Relaxed surfaces of Ca4Sc2Pb2CO (P4/mmm)

Miller indices refer to the conventional cell with roughly a = 4.7 Å, c = 9.7 Å. A slab's termination, or an adsorbate's site, needn't be the most stable one. Unless it was free, the lattice is the bulk crystal's, which may come from another functional.

A (001) slab (2 C, 8 Ca, 2 O, 4 Pb and 4 Sc atoms), relaxed in r2SCAN with the first 10 atoms held:
20
Lattice="4.6917 0 0 0 4.6917 0 0 0 32.0672" pbc="T T F"
C 0 0 12.386
Sc 2.346 0 12.386
Sc 0 2.346 12.386
Pb 2.346 2.346 14.71
Ca 0 0 14.806
O 0 0 17.262
Ca 2.346 0 17.262
Ca 0 2.346 17.262
Ca 0 0 19.718
Pb 2.346 2.346 19.813
Ca 2.346 0 7.425
Ca 0 2.346 7.425
O 0 0 7.583
Ca 0 0 9.94
Pb 2.346 2.346 10.085
C 0 0 22.17
Sc 2.346 0 22.16
Sc 0 2.346 22.16
Pb 2.346 2.346 24.264
Ca 0 0 24.709

A (100) slab (3 C, 12 Ca, 3 O, 6 Pb and 6 Sc atoms), relaxed in r2SCAN with the first 10 atoms held:
30
Lattice="4.6917 0 0 0 9.7516 0 0 0 26.7494" pbc="T T F"
O 0 0 12.202
Ca 2.346 0 12.202
Ca 0 2.456 12.202
C 0 4.876 12.202
Sc 2.346 4.876 12.202
Ca 0 7.296 12.202
Ca 0 0 14.548
Pb 2.346 2.552 14.548
Sc 0 4.876 14.548
Pb 2.346 7.2 14.548
Ca 2.346 0 7.322
Ca 0 2.476 7.357
Ca 0 7.276 7.357
O 0 0 7.52
C 0 4.876 7.695
Sc 2.346 4.876 7.753
Ca 0 0 9.796
Pb 2.346 2.516 9.801
Pb 2.346 7.236 9.801
Sc 0 4.876 9.887
O 0 0 16.93
Ca 0 2.405 16.913
C 0 4.876 16.861
Sc 2.346 4.876 16.878
Ca 0 7.346 16.913
Ca 2.346 0 17.019
Sc 0 4.876 19.038
Pb 2.346 2.616 19.18
Pb 2.346 7.136 19.18
Ca 0 0 19.529

A (110) slab (4 C, 16 Ca, 4 O, 8 Pb and 8 Sc atoms), relaxed in r2SCAN:
40
Lattice="6.6351 0 0 0 9.7516 0 0 0 28.2903" pbc="T T F"
Ca 5.27 0 7.807
Sc 5.171 4.876 8.087
O 3.477 0 9.148
Ca 3.184 2.456 9.092
Ca 3.184 7.296 9.092
Pb 6.532 2.52 9.156
Pb 6.532 7.232 9.156
C 3.522 4.876 9.296
Ca 1.505 0 10.48
Sc 1.521 4.876 10.71
Ca 4.817 0 10.994
Sc 4.841 4.876 11.061
O 0.012 0 12.48
Ca 6.632 2.424 12.486
Pb 3.283 2.545 12.482
C 0.041 4.876 12.489
Pb 3.283 7.207 12.482
Ca 6.632 7.328 12.486
Ca 1.797 0 13.968
Sc 1.752 4.876 14.018
Ca 5.115 0 14.322
Sc 5.069 4.876 14.273
O 3.33 0 15.81
Ca 3.314 2.424 15.804
Pb 6.6 2.545 15.808
C 3.358 4.876 15.801
Pb 6.6 7.207 15.808
Ca 3.314 7.328 15.804
Sc 1.524 4.876 17.229
Ca 1.5 0 17.296
Sc 4.839 4.876 17.58
Ca 4.823 0 17.81
C 0.204 4.876 18.994
O 0.16 0 19.142
Pb 3.215 2.52 19.134
Pb 3.215 7.232 19.134
Ca 6.501 2.456 19.198
Ca 6.501 7.296 19.198
Sc 1.854 4.876 20.203
Ca 1.952 0 20.484

A (103) slab (4 C, 16 Ca, 4 O, 8 Pb and 8 Sc atoms), relaxed in r2SCAN with the first 17 atoms held:
40
Lattice="4.6917 0 0 0 17.1232 0 0 0 27.014" pbc="T T F"
Ca 0 4.155 11.488
Pb 2.346 12.792 11.597
Ca 0 7.482 12.171
C 0 16.043 12.171
Sc 2.346 16.043 12.171
Pb 2.346 2.172 12.745
Ca 0 10.809 12.854
O 0 5.553 13.507
Ca 2.346 5.553 13.507
Sc 0 14.115 13.507
Ca 0 0.298 14.16
Pb 2.346 8.935 14.269
Ca 0 3.625 14.843
C 0 12.187 14.843
Sc 2.346 12.187 14.843
Pb 2.346 15.439 15.417
Ca 0 6.952 15.526
Ca 0 1.187 7.649
Ca 2.346 13.553 8.024
O 0 13.217 8.323
Pb 2.346 16.748 9.036
Ca 0 11.367 9.506
C 0 2.556 9.572
Sc 2.346 2.779 9.635
Pb 2.346 6.014 10.08
Ca 0 14.712 10.065
Ca 2.346 9.205 10.684
Sc 0 0.842 10.912
O 0 9.513 10.946
O 0 1.591 16.134
Sc 0 10.29 16.076
Ca 2.346 1.911 16.316
Pb 2.346 5.115 17.003
Ca 0 13.425 16.974
Sc 2.346 8.34 17.402
Ca 0 16.935 17.412
C 0 8.229 17.633
Pb 2.346 11.381 17.922
Sc 0 6.331 18.487
Ca 0 9.918 19.413
